Crystal record: SrIrAl4Si2 (P4/mmm)

This crystal was derived from CaIrAl4Si2 (P4/mmm; itself a constructed crystal) by replacing Ca by Sr.

We optimised the atoms and lattice with plane-wave r2SCAN in our DFT code, keeping the symmetry. For comparison we relaxed it with the hybrid HSE06 (our DFT code) and PBEsol (our DFT code).

Computing times, on virtual CPUs of a shared Intel Xeon server
Method | k-points | One run
r2SCAN (our DFT code) | 8×8×4 | 55 s on 1 CPU
PBEsol (our DFT code) | 8×8×4 | 36 s on 1 CPU
r2SCAN-L (VASP) | 8×8×4 | not given
r2SCAN+SOC (our DFT code) | 8×8×4 | 1.8 min on 1 CPU
HSE06 (our DFT code) | 7×7×3 | 75 s on 2 CPUs
HISS+SOC (our DFT code) | 7×7×3 | 4.2 min on 8 CPUs
One run is the wall time to compute the 8-atom cell from scratch, at fixed geometry with those k-points, plus any analysis of its bands, orbitals and charges, which differs between methods.

The resistivity is only the part that phonons cause in a perfect, ordered crystal, by the Boltzmann equation with harmonic phonons and no thermal expansion. In tests, half of 74 compounds measured 1.1 to 2 times r2SCAN's value, or 1.2 to 2.1 times PBEsol's, in part from their defects. A quarter measured more, carbides often several times as much, and a few about a third less than was computed. Spin-orbit coupling is left out, and can matter with Ir: in tests with Ta, W, Re, Ir and Pt, leaving it out put the resistivity 4 to 36% low. The mean over directions is the inverse of the mean conductivity, and is near a polycrystal's value. HSE06 tends to make a metal's bands too wide and its moments too large, so a GGA is often nearer to measurement.

The crystal is tetragonal (P4/mmm). Its primitive cell in POSCAR format:
SrIrAl4Si2
1.0
4.2172 0 0
0 4.2172 0
0 0 8.3181
Al Si Sr Ir
4 2 1 1
Direct
0 0.5 0.3343
0 0.5 0.6657
0.5 0 0.3343
0.5 0 0.6657
0.5 0.5 0.144
0.5 0.5 0.856
0 0 0
0 0 0.5

Formation energy (eV/atom): r2SCAN gives −0.614, HSE06 gives −0.624, PBEsol gives −0.564
Volume per atom (Å³): r2SCAN gives 18.49, HSE06 gives 18.41, PBEsol gives 18.26
Resistivity from phonons at 300 K (mean over directions), in μΩ cm: r2SCAN gives 28.8, PBEsol gives 27.7
Bulk modulus (GPa): HSE06 gives 100, PBEsol gives 98

It has no band gap in r2SCAN. It has none in HSE06 or HISS+SOC either.

At 0 K, r2SCAN finds no imaginary vibration in a supercell of 144 atoms.